Relaxed structures: R-3m LiCoO2(0001) on Fm-3m CaO(100)

10 cells of LiCoO2(0001) on 6 of CaO(100), with [1-540] along [01-3]; the film is strained by +2.6% and −1.3% in the plane and −0.4% along its normal. The learned potential PET-MAD placed the film on the substrate, for up to three pairs of terminations. DFT then relaxed up to 6 Å on each side of the interface, with the rest of the substrate held and the rest of the film rigid, and the same atoms of each slab alone.

The interface (48 Ca, 40 Co, 40 Li and 128 O atoms), relaxed in r2SCAN+rVV10:
256
Lattice="3.3892 6.7783 0 -6.7783 6.7783 0 0 0 50.4" pbc="T T F"
O -0.001 3.386 7.14
Ca -1.694 5.081 7.109
Ca 1.696 5.081 7.109
O -3.39 6.775 7.14
O -0.001 6.775 7.14
O 3.389 6.775 7.14
Ca -5.083 8.47 7.109
Ca -1.694 8.47 7.109
Ca 1.696 8.47 7.109
O -3.39 10.165 7.14
O -0.001 10.165 7.14
Ca -1.694 11.859 7.109
Ca -3.388 3.388 9.475
Ca 0.001 3.388 9.475
O -1.695 5.084 9.485
O 1.694 5.084 9.485
Ca -6.778 6.777 9.475
Ca -3.389 6.777 9.475
Ca 0.001 6.777 9.475
O -5.085 8.473 9.485
O -1.695 8.473 9.485
O 1.694 8.473 9.485
Ca -3.389 10.166 9.475
O -1.695 11.862 9.485
O 0 0 11.867
Ca -1.695 1.695 11.867
O -3.389 3.389 11.867
O 0 3.389 11.867
Ca -5.084 5.084 11.867
Ca -1.695 5.084 11.867
Ca 1.695 5.084 11.867
O -3.389 6.778 11.867
O 0 6.778 11.867
Ca -5.084 8.473 11.867
Ca -1.695 8.473 11.867
O -3.389 10.168 11.867
Ca 0 0 14.263
O -1.695 1.695 14.263
Ca -3.389 3.389 14.263
Ca 0 3.389 14.263
O -5.084 5.084 14.263
O -1.695 5.084 14.263
O 1.695 5.084 14.263
Ca -3.389 6.778 14.263
Ca 0 6.778 14.263
O -5.084 8.473 14.263
O -1.695 8.473 14.263
Ca -3.389 10.168 14.263
O 0 0 16.66
Ca -1.695 1.695 16.66
O -3.389 3.389 16.66
O 0 3.389 16.66
Ca -5.084 5.084 16.66
Ca -1.695 5.084 16.66
Ca 1.695 5.084 16.66
O -3.389 6.778 16.66
O 0 6.778 16.66
Ca -5.084 8.473 16.66
Ca -1.695 8.473 16.66
O -3.389 10.168 16.66
Ca 0 0 19.056
O -1.695 1.695 19.056
Ca -3.389 3.389 19.056
Ca 0 3.389 19.056
O -5.084 5.084 19.056
O -1.695 5.084 19.056
O 1.695 5.084 19.056
Ca -3.389 6.778 19.056
Ca 0 6.778 19.056
O -5.084 8.473 19.056
O -1.695 8.473 19.056
Ca -3.389 10.168 19.056
Ca -1.653 5.098 21.449
Ca 1.664 5.118 21.415
O -0.01 6.789 21.407
Ca -5.088 8.479 21.437
Ca -1.678 8.454 21.441
Ca -1.703 11.855 21.428
O -3.384 3.385 21.455
O 0.001 3.381 21.464
O -6.768 6.777 21.461
O -3.383 6.771 21.454
Ca 1.685 8.442 21.457
O -3.397 10.177 21.472
O 1.669 5.116 23.676
Ca -3.339 6.785 23.75
Ca -0.005 10.104 23.742
O -1.665 1.704 23.805
Ca 0.074 3.438 23.823
O -1.707 5.05 23.802
O -5.055 5.087 23.775
Ca 3.341 6.718 23.831
O -5.084 8.45 23.778
O -1.727 8.502 23.764
Ca -3.483 10.264 23.848
Ca 0.075 6.705 24.277
Li -1.996 8.774 25.494
Li -1.408 1.873 25.59
Li -1.878 4.792 25.591
Li -4.828 5.204 25.577
Li -5.2 8.222 25.576
O 0.286 2.404 26.495
O -2.407 3.105 26.526
O -0.359 5.129 26.544
O -3.114 5.778 26.528
O -5.777 6.499 26.497
O 1.648 7.134 26.54
O -1.028 7.802 26.631
O -3.681 8.504 26.571
O -1.727 10.459 26.575
O -4.408 11.188 26.564
Co -0.155 0.82 27.536
Co -0.815 3.549 27.546
Co 1.22 5.56 27.509
Co -4.876 9.662 27.54
Co -2.883 11.656 27.541
Co -3.547 4.199 27.573
Co -1.5 6.248 27.573
Co -4.207 6.928 27.562
Co 0.527 8.274 27.571
Co -2.172 8.946 27.656
O 0.751 3.999 28.546
O 2.781 6.033 28.542
O -1.274 1.965 28.555
O -1.965 4.667 28.566
O -4.681 5.355 28.564
O 0.072 6.704 28.57
O -2.653 7.365 28.613
O -5.359 8.062 28.553
O -0.591 9.423 28.616
O -3.339 10.117 28.587
Li 0.309 2.4 29.848
Li -5.796 6.473 29.847
Li -2.397 3.079 29.868
Li -0.363 5.114 29.858
Li -3.086 5.79 29.868
Li 1.667 7.144 29.854
Li -1.038 7.814 29.889
Li -3.781 8.492 29.878
Li -1.719 10.554 29.882
Li -4.444 11.222 29.863
O -0.133 0.809 31.157
O -0.811 3.521 31.157
O -3.522 4.198 31.157
O 1.223 5.554 31.157
O -1.489 6.232 31.157
O -4.2 6.91 31.157
O 0.545 8.265 31.157
O -2.167 8.943 31.157
O -4.878 9.621 31.157
O -2.844 11.655 31.157
Co -1.274 1.951 32.171
Co 0.759 3.984 32.171
Co -1.952 4.662 32.171
Co -4.663 5.34 32.171
Co 2.793 6.018 32.171
Co 0.082 6.695 32.171
Co -2.63 7.373 32.171
Co -5.341 8.051 32.171
Co -0.596 9.407 32.171
Co -3.308 10.085 32.171
O 0.296 2.413 33.184
O -2.415 3.091 33.184
O -0.382 5.125 33.184
O -3.093 5.803 33.184
O -5.805 6.48 33.184
O 1.652 7.158 33.184
O -1.06 7.836 33.184
O -3.771 8.514 33.184
O -1.738 10.547 33.184
O -4.449 11.225 33.184
Li -0.145 0.821 34.473
Li -0.823 3.532 34.473
Li -3.534 4.21 34.473
Li 1.211 5.566 34.473
Li -1.501 6.243 34.473
Li -4.212 6.921 34.473
Li 0.533 8.277 34.473
Li -2.179 8.955 34.473
Li -4.89 9.633 34.473
Li -2.856 11.666 34.473
O -1.263 1.939 35.761
O 0.771 3.972 35.761
O -1.941 4.65 35.761
O -4.652 5.328 35.761
O 2.804 6.006 35.761
O 0.093 6.684 35.761
O -2.618 7.362 35.761
O -5.33 8.039 35.761
O -0.585 9.395 35.761
O -3.296 10.073 35.761
Co 0.308 2.402 36.775
Co -2.404 3.08 36.775
Co -0.37 5.114 36.775
Co -3.082 5.792 36.775
Co -5.793 6.469 36.775
Co 1.663 7.147 36.775
Co -1.048 7.825 36.775
Co -3.76 8.503 36.775
Co -1.726 10.536 36.775
Co -4.437 11.214 36.775
O -0.156 0.832 37.788
O -0.834 3.543 37.788
O -3.545 4.221 37.788
O 1.2 5.577 37.788
O -1.512 6.255 37.788
O -4.223 6.932 37.788
O 0.522 8.288 37.788
O -2.189 8.966 37.788
O -4.901 9.644 37.788
O -2.867 11.677 37.788
Li -1.268 1.95 39.092
Li 0.765 3.978 39.101
Li -1.946 4.661 39.092
Li -4.658 5.334 39.101
Li 2.799 6.017 39.092
Li 0.087 6.689 39.101
Li -2.623 7.372 39.092
Li -5.336 8.045 39.101
Li -0.591 9.401 39.101
Li -3.301 10.084 39.092
O 0.343 2.389 40.39
O -2.404 3.057 40.406
O -0.335 5.1 40.39
O -3.082 5.768 40.406
O -5.758 6.456 40.39
O 1.663 7.124 40.406
O -1.013 7.812 40.39
O -3.76 8.48 40.406
O -1.691 10.523 40.39
O -4.438 11.191 40.406
Co -0.148 0.812 41.379
Co -0.826 3.524 41.379
Co -3.517 4.205 41.433
Co 1.228 5.561 41.433
Co -1.504 6.235 41.379
Co -4.195 6.916 41.433
Co 0.55 8.272 41.433
Co -2.181 8.947 41.379
Co -4.873 9.628 41.433
Co -2.859 11.658 41.379
O -1.262 1.963 42.379
O 0.731 3.976 42.44
O -1.94 4.674 42.379
O -4.692 5.331 42.44
O 2.805 6.03 42.379
O 0.053 6.687 42.44
O -2.618 7.385 42.379
O -5.37 8.043 42.44
O -0.625 9.398 42.44
O -3.295 10.097 42.379
Li 0.246 2.408 43.317
Li -0.432 5.12 43.317
Li -5.855 6.475 43.317
Li -1.11 7.831 43.317
Li -1.788 10.542 43.317

The strained slab of R-3m LiCoO2(0001) alone (40 Co, 40 Li and 80 O atoms), relaxed in r2SCAN+rVV10:
160
Lattice="3.3892 6.7783 0 -6.7783 6.7783 0 0 0 30.72" pbc="T T F"
Li 0.807 3.967 6.522
Li -4.616 5.323 6.522
Li 0.129 6.679 6.522
Li -5.294 8.034 6.522
Li -0.549 9.39 6.522
O 0.349 2.403 7.405
O -0.329 5.114 7.405
O -5.752 6.47 7.405
O -1.007 7.825 7.405
O -1.685 10.537 7.405
O -2.407 3.061 7.456
O -3.085 5.773 7.456
O 1.66 7.128 7.456
O -3.763 8.484 7.456
O -4.44 11.195 7.456
Co -0.151 0.816 8.418
Co -0.829 3.528 8.418
Co -1.506 6.239 8.418
Co -2.184 8.95 8.418
Co -2.862 11.662 8.418
Co -3.517 4.211 8.459
Co 1.228 5.567 8.459
Co -4.195 6.922 8.459
Co 0.55 8.278 8.459
Co -4.873 9.634 8.459
O -1.264 1.964 9.441
O -1.942 4.676 9.441
O 2.803 6.031 9.441
O -2.62 7.387 9.441
O -3.298 10.098 9.441
O 0.739 3.989 9.46
O -4.684 5.345 9.46
O 0.061 6.7 9.46
O -5.361 8.056 9.46
O -0.616 9.412 9.46
Li 0.314 2.401 10.741
Li -0.364 5.113 10.741
Li -5.787 6.466 10.741
Li -1.042 7.823 10.741
Li -1.72 10.534 10.742
Li -2.401 3.069 10.756
Li -3.08 5.78 10.755
Li 1.666 7.137 10.756
Li -3.759 8.491 10.755
Li -4.435 11.203 10.756
O -0.127 0.799 12.044
O -0.805 3.511 12.044
O -3.516 4.189 12.044
O 1.229 5.544 12.044
O -1.483 6.222 12.044
O -4.194 6.9 12.044
O 0.551 8.255 12.044
O -2.161 8.933 12.044
O -4.872 9.611 12.044
O -2.838 11.645 12.044
Co -1.268 1.941 13.057
Co 0.765 3.974 13.057
Co -1.946 4.652 13.057
Co -4.657 5.33 13.057
Co 2.799 6.008 13.057
Co 0.088 6.686 13.057
Co -2.624 7.363 13.057
Co -5.335 8.041 13.057
Co -0.59 9.397 13.057
Co -3.302 10.075 13.057
O 0.302 2.404 14.071
O -2.409 3.081 14.071
O -0.376 5.115 14.071
O -3.087 5.793 14.071
O -5.799 6.471 14.071
O 1.658 7.149 14.071
O -1.054 7.826 14.071
O -3.765 8.504 14.071
O -1.732 10.538 14.071
O -4.443 11.216 14.071
Li -0.139 0.811 15.359
Li -0.817 3.522 15.359
Li -3.528 4.2 15.359
Li 1.216 5.556 15.359
Li -1.495 6.234 15.359
Li -4.206 6.911 15.359
Li 0.539 8.267 15.359
Li -2.173 8.945 15.359
Li -4.884 9.623 15.359
Li -2.85 11.656 15.359
O -1.257 1.929 16.648
O 0.777 3.963 16.648
O -1.935 4.64 16.648
O -4.646 5.318 16.648
O 2.81 5.996 16.648
O 0.099 6.674 16.648
O -2.612 7.352 16.648
O -5.324 8.03 16.648
O -0.579 9.385 16.648
O -3.29 10.063 16.648
Co 0.313 2.393 17.661
Co -2.398 3.07 17.661
Co -0.364 5.104 17.661
Co -3.076 5.782 17.661
Co -5.787 6.46 17.661
Co 1.669 7.137 17.661
Co -1.042 7.815 17.661
Co -3.754 8.493 17.661
Co -1.72 10.527 17.661
Co -4.431 11.204 17.661
O -0.15 0.822 18.675
O -0.828 3.533 18.675
O -3.539 4.211 18.675
O 1.206 5.567 18.675
O -1.506 6.245 18.675
O -4.217 6.923 18.675
O 0.528 8.278 18.675
O -2.184 8.956 18.675
O -4.895 9.634 18.675
O -2.861 11.667 18.675
Li -1.262 1.94 19.978
Li 0.771 3.968 19.987
Li -1.94 4.651 19.978
Li -4.652 5.324 19.987
Li 2.805 6.007 19.978
Li 0.093 6.68 19.987
Li -2.618 7.363 19.978
Li -5.33 8.035 19.987
Li -0.585 9.391 19.987
Li -3.295 10.074 19.978
O 0.349 2.379 21.277
O -2.398 3.047 21.292
O -0.329 5.091 21.277
O -3.076 5.758 21.292
O -5.752 6.446 21.277
O 1.669 7.114 21.292
O -1.007 7.802 21.277
O -3.754 8.47 21.292
O -1.685 10.513 21.277
O -4.432 11.181 21.292
Co -0.142 0.803 22.266
Co -0.82 3.514 22.266
Co -3.511 4.195 22.319
Co 1.234 5.551 22.319
Co -1.498 6.225 22.266
Co -4.189 6.907 22.319
Co 0.556 8.262 22.319
Co -2.176 8.937 22.266
Co -4.867 9.618 22.319
Co -2.853 11.648 22.266
O -1.256 1.953 23.265
O 0.737 3.966 23.327
O -1.934 4.664 23.265
O -4.686 5.322 23.327
O 2.811 6.02 23.265
O 0.059 6.677 23.327
O -2.612 7.376 23.265
O -5.364 8.033 23.327
O -0.619 9.389 23.327
O -3.289 10.087 23.265
Li 0.251 2.399 24.203
Li -0.426 5.11 24.203
Li -5.849 6.466 24.203
Li -1.104 7.821 24.203
Li -1.782 10.533 24.203
